Relaxed point defects in Ag2HgGeTe3S (Cm)

Each is one defect in a periodic cell, named by the atoms that it adds and removes. Nearby atoms may have rearranged, and its site needn't be the most stable one. Unless it was free, the lattice is the bulk crystal's, which may come from another functional.

One interstitial Ni atom (Ag12Ge6Hg6NiS6Te18, charge +2, atomic moments summing to 1.8 μB), relaxed in HSE06:
49
Lattice="-4.2709 -8.7653 6.0591 4.2709 -8.7653 -6.0591 8.8581 -4.3827 6.0009" pbc="T T T"
Hg 5.916 -8.774 -2.912
S 4.112 -13.111 -1.591
Te 3.742 -8.796 -1.189
Te 7.872 -13.079 -1.148
Ag 0.04 -10.66 -0.052
Ag 4.268 -15.031 -0.028
Ag 4.342 -11.23 0.04
Ag 8.692 -10.62 -0.038
Ag 4.236 -6.329 0
Ag -0.008 -15.868 0.123
Te 10.801 -15.119 1.507
Te 6.417 -15.48 1.645
Te 10.825 -11.144 1.572
Te 6.417 -6.745 1.623
Te 1.96 -6.428 1.619
Te 2.083 -2.321 1.633
Te 2.105 -15.211 1.693
Te 2.096 -11.166 1.656
Te 6.483 -10.765 1.673
Hg 5.541 -4.608 3.037
Hg 10.722 -17.406 3.056
Hg 6 -13.113 3.072
Hg 1.947 -8.804 3.115
Hg 10.524 -8.834 3.107
Ge 10.567 -13.153 3.181
Ge -2.216 -8.888 3.2
Ge 1.664 -4.377 3.169
Ge 6.072 -17.438 3.281
Ge 1.783 -13.172 3.254
Ge 6.203 -8.752 3.258
S 8.682 -13.184 4.347
S 4.248 -17.451 4.506
S -0.073 -13.184 4.471
S 4.345 -8.743 4.496
Te 8.288 -17.657 4.723
Te 3.861 -13.156 4.849
Te 8.306 -8.593 4.808
Te -0.257 -8.777 4.877
Ag 8.816 -11.14 5.747
Ag 0.068 -11.279 6.045
Ag 4.276 -10.709 6.016
Ag 4.339 -6.778 5.998
Ag 8.803 -6.016 6.004
Ag 4.456 -15.543 6.11
Te 6.692 -15.3 7.62
Te 6.583 -11.173 7.63
Te 2.172 -10.853 7.949
Ni 4.481 -10.939 9.204
S 4.64 -13.045 10.19

One interstitial Ni atom (Ag12Ge6Hg6NiS6Te18, charge +1, atomic moments summing to 0.9 μB), loosely relaxed in HSE06:
49
Lattice="-4.2709 -8.7653 6.0591 4.2709 -8.7653 -6.0591 8.8581 -4.3827 6.0009" pbc="T T T"
Hg 5.948 -8.724 -2.979
S 4.357 -13.062 -1.526
Te 3.772 -8.706 -1.241
Te 8.152 -13.336 -1.12
Ag 8.676 -10.801 -0.183
Ag 4.193 -15.038 -0.018
Ag 4.37 -11.083 0.04
Ag 4.21 -6.216 -0.037
Ag 0.147 -1.923 0.123
Te 10.863 -15.088 1.506
Te 1.949 -15.155 1.582
Te 2.081 -11.133 1.618
Te 10.783 -11.112 1.582
Te 6.329 -6.727 1.647
Te 1.966 -6.384 1.597
Te 6.316 -15.515 1.651
Te 6.528 -10.766 1.661
Te 2.297 -2.328 1.712
Hg 5.991 -13.1 3.023
Hg 1.711 -8.769 3.018
Hg -1.933 -4.297 2.977
Hg 10.341 -8.809 3.052
Ge 1.774 -13.153 3.21
Ge 10.557 -13.13 3.187
Ge 6.136 -8.753 3.24
Hg 6.101 -4.462 3.237
Ge 1.928 -4.38 3.236
Ge 5.977 -17.45 3.336
S 8.669 -13.213 4.344
S -0.077 -13.095 4.417
S 4.245 -8.775 4.408
S 4.126 -17.491 4.537
Te 8.213 -17.559 4.615
Te 3.85 -13.248 4.805
Te -0.447 -8.739 4.826
Te 8.2 -8.703 4.848
Ag 8.756 -11.229 5.797
Ag 8.677 -19.987 5.871
Ag 8.844 -15.139 5.902
Ag 4.34 -10.78 5.868
Ag 0.249 -11.183 5.959
Ag 4.36 -15.64 6.197
Ag 4.354 -7.165 6.282
Te 6.551 -11.237 7.637
Te 6.616 -15.262 7.654
Te 2.199 -10.779 7.917
Ni 4.61 -9.986 8.508
Ge 6.318 -13.275 9.279
S 4.457 -13.256 10.485

One interstitial Ni atom (Ag12Ge6Hg6NiS6Te18), loosely relaxed in HSE06:
49
Lattice="-4.2709 -8.7653 6.0591 4.2709 -8.7653 -6.0591 8.8581 -4.3827 6.0009" pbc="T T T"
Hg 5.924 -8.73 -3.038
Hg 2.258 -13.359 -2.704
S 4.456 -13.03 -1.484
Te 3.764 -8.691 -1.283
Te 8.227 -13.292 -1.118
Ag 8.676 -10.732 -0.151
Ag 4.148 -15.087 -0.068
Ag 4.167 -6.226 -0.04
Ag 4.398 -11.023 0.054
Ag 0.098 -1.88 0.235
Te 1.886 -15.15 1.521
Te 10.825 -11.16 1.547
Te 6.274 -15.505 1.621
Te 10.891 -15.234 1.638
Te 2.08 -11.151 1.587
Te 6.345 -6.724 1.589
Te 1.934 -6.368 1.6
Te 6.541 -10.761 1.698
Te 2.351 -2.338 1.679
Hg 1.678 -8.784 2.973
Ge 10.546 -13.189 3.128
Hg 6.023 -13.127 3.065
Hg 10.377 -8.907 3.068
Ge 1.781 -13.178 3.193
Ge 6.172 -8.715 3.233
Hg 6.151 -4.485 3.217
Ge 1.989 -4.37 3.246
Ge 5.926 -17.423 3.339
S 8.683 -13.175 4.349
S 4.249 -8.644 4.346
S -0.055 -13.075 4.433
S 4.056 -17.457 4.512
Te 8.171 -17.496 4.599
Te 3.834 -13.1 4.815
Te -0.475 -8.791 4.769
Te 8.228 -8.663 4.844
Ag 8.66 -19.972 5.684
Ag 8.675 -11.184 5.833
Ag 8.819 -15.098 5.914
Ag 4.243 -10.531 5.9
Ag 0.392 -11.187 6.012
Ag 4.366 -15.528 6.092
Ag 4.383 -7.106 6.316
Te 6.377 -11.426 7.48
Te 6.598 -15.382 7.631
Te 2.321 -10.76 7.981
Ni 4.722 -10.02 8.716
Ge 6.289 -13.352 9.186
S 4.474 -13.336 10.471
